Relaxed structures: I-42d AgInSe2(110) on P3221 SiO2(01-11)

2 cells of AgInSe2(110) on 3 of SiO2(01-11), with [1-11] along [1-213]; the film is strained by +1.1% and −3.1% in the plane and +0.7% along its normal. The learned potential PET-MAD placed the film on the substrate, for up to three pairs of terminations. DFT then relaxed up to 6 Å on each side of the interface, with the rest of the substrate held and the rest of the film rigid, and the same atoms of each slab alone.

The interface (22 Ag, 22 In, 108 O, 44 Se and 54 Si atoms), relaxed in r2SCAN+rVV10:
250
Lattice="-2.437 6.8404 0 -12.185 -6.8404 0 0 0 56" pbc="T T F"
O -13.514 -1.362 6.571
O -8.64 -1.362 6.571
O -3.766 -1.362 6.571
O -10.377 -3.368 7.37
O -7.94 3.472 7.37
O -3.065 3.472 7.37
Si -9.454 -2.025 7.686
Si -4.58 -2.025 7.686
Si -2.143 4.815 7.686
O -12.298 -5.225 7.836
O -9.861 1.616 7.836
O -4.987 1.616 7.836
Si -10.875 -4.575 8.256
Si -8.438 2.265 8.256
Si -3.564 2.265 8.256
O -12.319 0.99 8.384
O -7.445 0.99 8.384
O -2.571 0.99 8.384
O -10.539 -0.976 8.475
O -5.665 -0.976 8.475
Si -10.815 0.562 8.541
Si -5.941 0.562 8.541
Si -1.067 0.562 8.541
O -3.228 5.864 8.475
O -13.479 -2.534 9.043
O -8.605 -2.534 9.043
O -6.168 4.306 9.043
O -11.085 -4.132 9.816
O -8.648 2.708 9.816
O -3.774 2.708 9.816
O -10.47 0.84 10.487
O -5.596 0.84 10.487
O -0.722 0.84 10.487
Si -13.465 -2.137 10.575
Si -8.591 -2.137 10.575
Si -6.154 4.703 10.575
O -12.473 -0.868 10.858
O -7.599 -0.867 10.858
O -2.725 -0.868 10.858
Si -12.012 -4.604 11.009
Si -9.575 2.236 11.009
Si -4.701 2.236 11.009
O -10.006 -1.704 11.21
O -5.132 -1.704 11.21
O -2.695 5.136 11.21
O -13.042 -3.454 11.438
O -8.168 -3.454 11.438
Si -11.025 -0.511 11.429
Si -6.151 -0.511 11.429
Si -1.277 -0.511 11.429
O -5.731 3.386 11.438
O -11.078 -4.918 12.264
O -8.641 1.922 12.264
O -3.767 1.922 12.264
O -11.078 -0.194 13.005
O -6.204 -0.194 13.005
O -1.33 -0.194 13.005
Si -11.053 -4.657 13.86
Si -8.616 2.183 13.86
Si -3.742 2.183 13.86
O -12.947 -1.725 14.008
O -8.073 -1.725 14.008
O -3.199 -1.725 14.008
O -10.093 -3.396 14.18
O -7.656 3.445 14.18
O -2.782 3.444 14.18
Si -12.012 -0.438 14.295
Si -7.138 -0.438 14.295
Si -2.264 -0.438 14.295
O -12.53 -4.321 14.41
O -10.093 2.519 14.41
O -5.219 2.519 14.41
O -12.947 0.849 14.582
O -8.073 0.849 14.582
O -3.199 0.849 14.582
Si -13.49 -3.06 14.731
Si -8.616 -3.06 14.731
Si -6.179 3.78 14.731
O -11.078 -0.683 15.586
O -6.204 -0.683 15.586
O -1.33 -0.683 15.586
O -13.515 -2.799 16.326
O -8.641 -2.799 16.326
O -6.204 4.042 16.326
Si -11.053 -0.421 17.181
Si -6.179 -0.421 17.181
Si -1.305 -0.421 17.181
O -10.51 -4.33 17.329
O -8.073 2.51 17.329
O -3.199 2.51 17.329
O -10.093 0.84 17.502
O -5.219 0.84 17.502
O -0.345 0.84 17.502
Si -9.575 -3.043 17.617
Si -7.138 3.797 17.617
Si -2.264 3.797 17.617
O -12.53 -0.085 17.732
O -7.656 -0.085 17.732
O -2.782 -0.085 17.732
O -10.51 -1.756 17.904
O -5.636 -1.756 17.904
O -3.199 5.085 17.904
Si -11.053 -5.665 18.052
Si -8.616 1.176 18.052
Si -3.742 1.176 18.052
O -8.641 -3.287 18.907
O -6.204 3.553 18.907
O -1.33 3.553 18.907
O -11.078 -5.403 19.648
O -8.641 1.437 19.648
O -3.767 1.437 19.648
O -10.613 -0.031 20.407
Si -13.498 -3.021 20.499
Si -8.569 -2.983 20.496
Si -6.145 3.854 20.503
O -12.544 -1.746 20.733
O -7.571 -1.747 20.782
O -0.663 -0.086 20.804
O -5.177 5.123 20.804
Si -9.636 1.175 20.872
Si -11.954 -5.597 21.005
O -10.053 -2.6 21.009
Si -4.616 1.261 21.026
O -5.175 -2.678 21.072
O -5.525 -0.079 21.058
O -2.78 4.145 21.064
O -12.938 -4.339 21.22
O -8.045 -4.329 21.233
Si -11.066 -1.352 21.217
O -5.605 2.521 21.215
Si -3.716 5.408 21.445
Si -6.16 -1.49 21.544
O -8.697 0.699 22.085
O -11.04 -5.667 22.344
O -3.576 1.293 22.256
O -11.094 -0.935 22.761
O -3.771 5.572 23.046
O -6.372 -1.584 23.135
Si -8.597 1.017 23.656
O -12.729 -2.676 23.811
O -7.61 2.28 23.834
Si -3.618 1.414 23.873
O -5.895 4.276 23.88
Si -10.99 -5.587 23.968
Si -11.836 -1.335 24.13
O -10.073 1.459 24.12
Si -4.803 5.434 24.295
O -3.186 -0.016 24.437
O -5.105 1.79 24.395
O -2.629 2.602 24.367
O -9.989 -4.413 24.496
O -8.148 -0.264 24.491
O -12.904 -0.161 24.533
O -12.428 -5.193 24.619
Si -7.066 -1.476 24.607
Si -6.303 2.873 24.555
Si -1.128 3.01 24.771
O -7.907 -2.865 24.942
Si -8.469 -4.355 25.015
O -10.726 -1.571 25.235
O -4.084 5.051 25.661
O -6.055 -1.214 25.794
Se -6.913 3.066 26.765
Se -13.367 -2.871 26.915
Ag -6.251 0.571 27.091
Se -10.483 1.357 27.081
In -11.109 -1.437 27.2
Se -3.375 0.603 27.422
In -5.179 4.933 27.392
Ag -6.833 -2.283 27.683
Ag -1.056 1.605 27.926
Se -9.192 -2.133 28.904
In -9.209 -4.711 29.296
Se -11.396 -6.143 29.392
Se -4.204 4.062 29.607
Se -6.63 0.341 29.743
In -4.321 1.449 29.658
Ag -1.783 4.896 29.69
Se -5.735 -2.608 31.338
Se -10.438 0.967 31.309
Ag -9.963 -1.638 31.44
In -12.682 -5.243 31.497
In -7.918 1.68 31.53
Se -12.467 -2.661 31.629
Se -2.869 0.651 31.635
Ag -5.713 4.861 31.646
Se -11.488 -6.021 33.642
Se -6.614 0.82 33.642
Se -9.036 -2.59 33.694
In -13.889 -1.769 33.671
In -6.578 -1.769 33.671
Ag -11.431 1.628 33.663
Ag -4.12 1.628 33.663
Se -4.162 4.25 33.694
Se -12.691 -2.592 35.824
Se -5.38 -2.592 35.824
In -10.234 -1.766 35.847
In -5.36 5.074 35.847
Ag -12.649 -5.215 35.853
Se -10.27 0.822 35.876
Se -2.959 0.822 35.876
Ag -7.775 1.625 35.853
Se -9.051 -2.6 38.006
Ag -13.868 -1.792 38.028
Ag -6.557 -1.792 38.028
In -11.452 1.651 38.036
In -4.141 1.651 38.036
Se -4.177 4.24 38.006
Se -11.473 -6.01 38.059
Se -6.599 0.83 38.059
In -12.671 -5.186 40.212
Se -12.707 -2.598 40.241
Se -5.396 -2.598 40.241
Ag -10.212 -1.795 40.217
Se -10.254 0.828 40.189
Se -2.942 0.828 40.189
In -7.797 1.654 40.212
Ag -5.338 5.045 40.217
Se -11.488 -6.021 42.371
Se -9.036 -2.59 42.423
In -13.889 -1.769 42.4
In -6.578 -1.769 42.4
Se -6.614 0.82 42.371
Ag -11.431 1.628 42.392
Ag -4.12 1.628 42.392
Se -4.162 4.25 42.423
Ag -12.671 -5.197 44.561
Se -12.68 -2.565 44.586
Se -5.369 -2.565 44.586
In -10.209 -1.742 44.567
Se -10.306 0.838 44.607
Se -2.995 0.838 44.607
Ag -7.797 1.644 44.561
In -5.335 5.098 44.567
Se -8.89 -2.613 46.629
Se -4.016 4.227 46.629
Se -11.547 -6.17 46.743
Se -6.673 0.671 46.743
In -11.589 1.645 46.74
In -4.278 1.645 46.74
Ag -13.549 -2.025 47.04
Ag -6.238 -2.025 47.04
Ag -10.687 -1.682 48.215
Ag -3.376 -1.682 48.215
In -8.183 2.054 48.298
In -0.872 2.054 48.298
Se -10.388 0.89 48.892
Se -3.077 0.89 48.892
Se -12.729 -2.599 49.441
Se -5.418 -2.599 49.441

The strained slab of I-42d AgInSe2(110) alone (22 Ag, 22 In and 44 Se atoms), relaxed in r2SCAN+rVV10:
88
Lattice="-2.437 6.8404 0 -12.185 -6.8404 0 0 0 35.84" pbc="T T F"
Se -12.695 -2.563 6.505
Se -5.384 -2.563 6.505
Se -10.377 0.937 7.066
Se -3.066 0.937 7.066
In -10.735 -1.536 7.636
In -3.424 -1.536 7.636
Ag -8.073 2.063 7.74
Ag -0.762 2.063 7.74
Ag -13.556 -1.981 8.875
Ag -6.245 -1.981 8.875
In -9.07 -5.051 9.222
Se -8.931 -2.464 9.216
In -4.196 1.789 9.222
Se -4.057 4.377 9.216
Se -11.438 -6.128 9.323
Se -6.564 0.713 9.323
In -12.719 -5.201 11.387
Se -12.773 -2.602 11.363
Se -5.462 -2.601 11.363
Ag -10.273 -1.784 11.389
Se -10.308 0.86 11.351
Se -2.997 0.86 11.351
In -7.845 1.639 11.387
Ag -5.399 5.057 11.389
Se -11.517 -6.003 13.533
Se -6.643 0.838 13.533
Se -9.064 -2.572 13.586
In -13.918 -1.75 13.563
In -6.607 -1.75 13.563
Ag -11.46 1.647 13.555
Ag -4.149 1.647 13.555
Se -4.19 4.268 13.586
Ag -12.678 -5.197 15.745
Se -12.719 -2.574 15.716
Se -5.408 -2.574 15.716
In -10.263 -1.748 15.739
Ag -7.804 1.643 15.745
In -5.389 5.092 15.739
Se -10.299 0.84 15.768
Se -2.988 0.84 15.768
Se -9.08 -2.582 17.898
Ag -13.897 -1.774 17.919
Ag -6.586 -1.774 17.919
In -11.481 1.67 17.927
In -4.17 1.67 17.927
Se -4.206 4.258 17.898
Se -11.501 -5.992 17.951
Se -6.627 0.848 17.951
In -12.7 -5.168 20.103
Se -12.736 -2.58 20.132
Se -5.425 -2.58 20.132
Ag -10.241 -1.777 20.109
Se -10.282 0.846 20.08
Se -2.971 0.846 20.08
In -7.826 1.672 20.103
Ag -5.367 5.064 20.109
Se -11.517 -6.003 22.262
Se -9.064 -2.572 22.315
In -13.918 -1.75 22.292
In -6.607 -1.75 22.292
Se -6.643 0.838 22.262
Ag -11.46 1.647 22.284
Ag -4.149 1.647 22.284
Se -4.19 4.268 22.315
Ag -12.7 -5.179 24.453
Se -12.709 -2.546 24.478
Se -5.398 -2.546 24.478
In -10.238 -1.724 24.459
Se -10.335 0.856 24.498
Se -3.024 0.856 24.498
Ag -7.826 1.662 24.453
In -5.364 5.117 24.459
Se -8.919 -2.595 26.521
Se -4.045 4.245 26.521
Se -11.576 -6.152 26.635
Se -6.702 0.689 26.635
In -11.618 1.663 26.632
In -4.307 1.663 26.632
Ag -13.578 -2.006 26.932
Ag -6.267 -2.006 26.932
Ag -10.716 -1.664 28.107
Ag -3.405 -1.664 28.107
In -8.212 2.073 28.189
In -0.901 2.073 28.189
Se -10.417 0.908 28.784
Se -3.106 0.908 28.784
Se -12.758 -2.581 29.333
Se -5.447 -2.581 29.333
